Relaxed crystal structures

Li2Pd(OH)6 (P-3), relaxed in r2SCAN+rVV10:
{"group": "P-3", "cell": {"a": 5.277, "c": 4.47}, "sites": [["Li", "2d", "1/3", "2/3", 0.0444], ["Pd", "1a", 0, 0, 0], ["O", "6g", 0.0088, 0.3228, 0.7585], ["H", "6g", 0.1433, 0.3607, 0.5924]]}

HBO2 (P212121), relaxed in r2SCAN+rVV10:
{"group": "P2_12_12_1", "cell": {"a": 4.058, "b": 4.182, "c": 6.491}, "sites": [["B", "4a", -0.0364, 0.7568, 0.1162], ["O", "4a", 0.1561, 0.0051, 0.2334], ["O", "4a", 0.6813, 0.903, 0.0241], ["H", "4a", 0.3816, 1.0288, 0.1734]]}

HBO2 (P32), relaxed in r2SCAN+rVV10:
{"group": "P3_2", "cell": {"a": 4.463, "c": 4.615}, "sites": [["B", "3a", 0.4572, -0.0191, 0], ["O", "3a", 0.4105, 0.2855, 0.0849], ["O", "3a", 0.1237, 0.7095, 0.9044], ["H", "3a", 0.3765, 0.3679, -0.1087]]}

HBO2 (Pca21), relaxed in r2SCAN+rVV10:
{"group": "Pca2_1", "cell": {"a": 4.615, "b": 5.7, "c": 4.132}, "sites": [["B", "4a", 0.9131, 0.883, 0.4335], ["O", "4a", 0.1196, 0.0576, 0.5852], ["O", "4a", 0.9988, 0.6548, 0.4966], ["H", "4a", 0.9776, 0.544, 0.3162]]}

HBO2 (Pca21), relaxed in r2SCAN:
{"group": "Pca2_1", "cell": {"a": 4.637, "b": 5.764, "c": 4.142}, "sites": [["B", "4a", 0.9124, 0.8848, 0.4335], ["O", "4a", 0.1207, 0.0546, 0.5864], ["O", "4a", 0.9949, 0.658, 0.4946], ["H", "4a", 0.9682, 0.549, 0.3163]]}

HBO2 (Pna21), relaxed in r2SCAN+rVV10:
{"group": "Pna2_1", "cell": {"a": 4.504, "b": 5.456, "c": 4.342}, "sites": [["B", "4a", 0.0602, 0.1423, 0], ["O", "4a", 0.0384, 0.1036, 0.3574], ["O", "4a", 0.3608, 0.1735, 0.9134], ["H", "4a", -0.0737, 0.2411, 0.4466]]}

HBO2 (Pna21), relaxed in r2SCAN+rVV10:
{"group": "Pna2_1", "cell": {"a": 4.365, "b": 5.658, "c": 4.364}, "sites": [["B", "4a", 0.0659, 0.1405, 0], ["O", "4a", 0.0455, 0.0913, 0.3573], ["O", "4a", 0.375, 0.1673, 0.9229], ["H", "4a", 0.2436, 0.1369, 0.4456]]}

HBO2 (Cc), relaxed in r2SCAN+rVV10:
{"group": "Cc", "cell": {"a": 5.662, "b": 5.758, "c": 4.485, "beta": 132.51}, "sites": [["B", "4a", 0, 0.8939, 0], ["O", "4a", 0.3512, 0.8425, 0.2769], ["O", "4a", 0.8954, 0.9323, 0.2096], ["H", "4a", 0.5082, 0.9704, 0.381]]}

HBO2 (P212121), relaxed in r2SCAN+rVV10:
{"group": "P2_12_12_1", "cell": {"a": 4.373, "b": 4.265, "c": 5.743}, "sites": [["B", "4a", 0.578, 0.3208, 0.6085], ["O", "4a", 0.5214, 0.1562, 0.843], ["O", "4a", 0.4002, 0.1724, 0.4353], ["H", "4a", 0.5406, 0.3034, 0.977]]}

HBO2 (Iba2), relaxed in r2SCAN+rVV10:
{"group": "Iba2", "cell": {"a": 4.598, "b": 11.378, "c": 4.129}, "sites": [["B", "8c", 0.1636, 0.191, 0.4335], ["O", "8c", 0.369, 0.2801, 0.5846], ["O", "8c", 0.2528, 0.0772, 0.4982], ["H", "8c", 0.2498, 0.0228, 0.3133]]}

H6B8O15 (Aem2), relaxed in r2SCAN+rVV10:
{"group": "Aem2", "cell": {"a": 4.597, "b": 41.927, "c": 4.128}, "sites": [["B", "8d", 0.1637, 0.0518, 0.4321], ["B", "8d", 0.6637, 0.0839, 0.4321], ["B", "8d", 0.6632, 0.1876, 0.9335], ["B", "8d", 0.1608, 0.2195, 0.9374], ["O", "8d", 0.369, 0.076, 0.5831], ["O", "8d", 0.869, 0.0597, 0.5831], ["O", "8d", 0.2529, 0.0209, 0.4969], ["O", "8d", 0.753, 0.1148, 0.4969], ["O", "8d", 0.8688, 0.2116, 0.0863], ["O", "8d", 0.3691, 0.1955, 0.0841], ["O", "8d", 0.7518, 0.1567, 0.9968], ["O", "4c", 0.2508, 0.25, 0.0083], ["H", "8d", 0.2499, 0.0062, 0.3119], ["H", "8d", 0.7504, 0.1295, 0.3117], ["H", "8d", 0.748, 0.1419, 0.8116]]}

H6B8O15 (Pc), relaxed in r2SCAN+rVV10:
{"group": "Pc", "cell": {"a": 21.087, "b": 4.606, "c": 4.129, "beta": 95.62}, "sites": [["B", "2a", 0.061, 0.1606, 0.4665], ["B", "2a", 0.1244, 0.6628, 0.4944], ["B", "2a", 0.3325, 0.1633, 0.5977], ["B", "2a", 0.3962, 0.6633, 0.6295], ["B", "2a", 0.6041, 0.1633, 0.7327], ["B", "2a", 0.6679, 0.6636, 0.7644], ["B", "2a", 0.8752, 0.663, 0.3689], ["B", "2a", 0.9388, 0.1605, 0.4046], ["O", "2a", -0.0001, 0.2496, 0.5059], ["O", "2a", 0.1084, 0.3693, 0.6372], ["O", "2a", 0.077, 0.8692, 0.6237], ["O", "2a", 0.1864, 0.7494, 0.5882], ["O", "2a", 0.3801, 0.3693, 0.7729], ["O", "2a", 0.3486, 0.8693, 0.7571], ["O", "2a", 0.2706, 0.2495, 0.6301], ["O", "2a", 0.4581, 0.7496, 0.7239], ["O", "2a", 0.652, 0.3693, 0.9078], ["O", "2a", 0.62, 0.8692, 0.8918], ["O", "2a", 0.5423, 0.2505, 0.7659], ["O", "2a", 0.7298, 0.7517, 0.8592], ["O", "2a", 0.923, 0.8689, 0.5457], ["O", "2a", 0.8911, 0.3693, 0.5276], ["O", "2a", 0.8134, 0.7513, 0.401], ["H", "2a", 0.2165, 0.7283, 0.4226], ["H", "2a", 0.2405, 0.2285, 0.4346], ["H", "2a", 0.4882, 0.7291, 0.5583], ["H", "2a", 0.5121, 0.2301, 0.5703], ["H", "2a", 0.7592, 0.7486, 0.6887], ["H", "2a", 0.784, 0.7478, 0.2011]]}

CoO2H (Pbcn), no spin, relaxed in r2SCAN+rVV10:
{"group": "Pbcn", "cell": {"a": 4.092, "b": 5.411, "c": 4.858}, "sites": [["Co", "4c", 0, 0.1338, 0.25], ["O", "8d", 0.2405, 0.3919, 0.4279], ["H", "4b", 0, 0.5, 0]]}

CoO2H (Pbcn), relaxed in r2SCAN+rVV10:
{"group": "Pbcn", "cell": {"a": 4.092, "b": 5.411, "c": 4.859}, "sites": [["Co", "4c", 0, 0.1338, 0.25], ["O", "8d", 0.2405, 0.3919, 0.4279], ["H", "4b", 0, 0.5, 0]]}
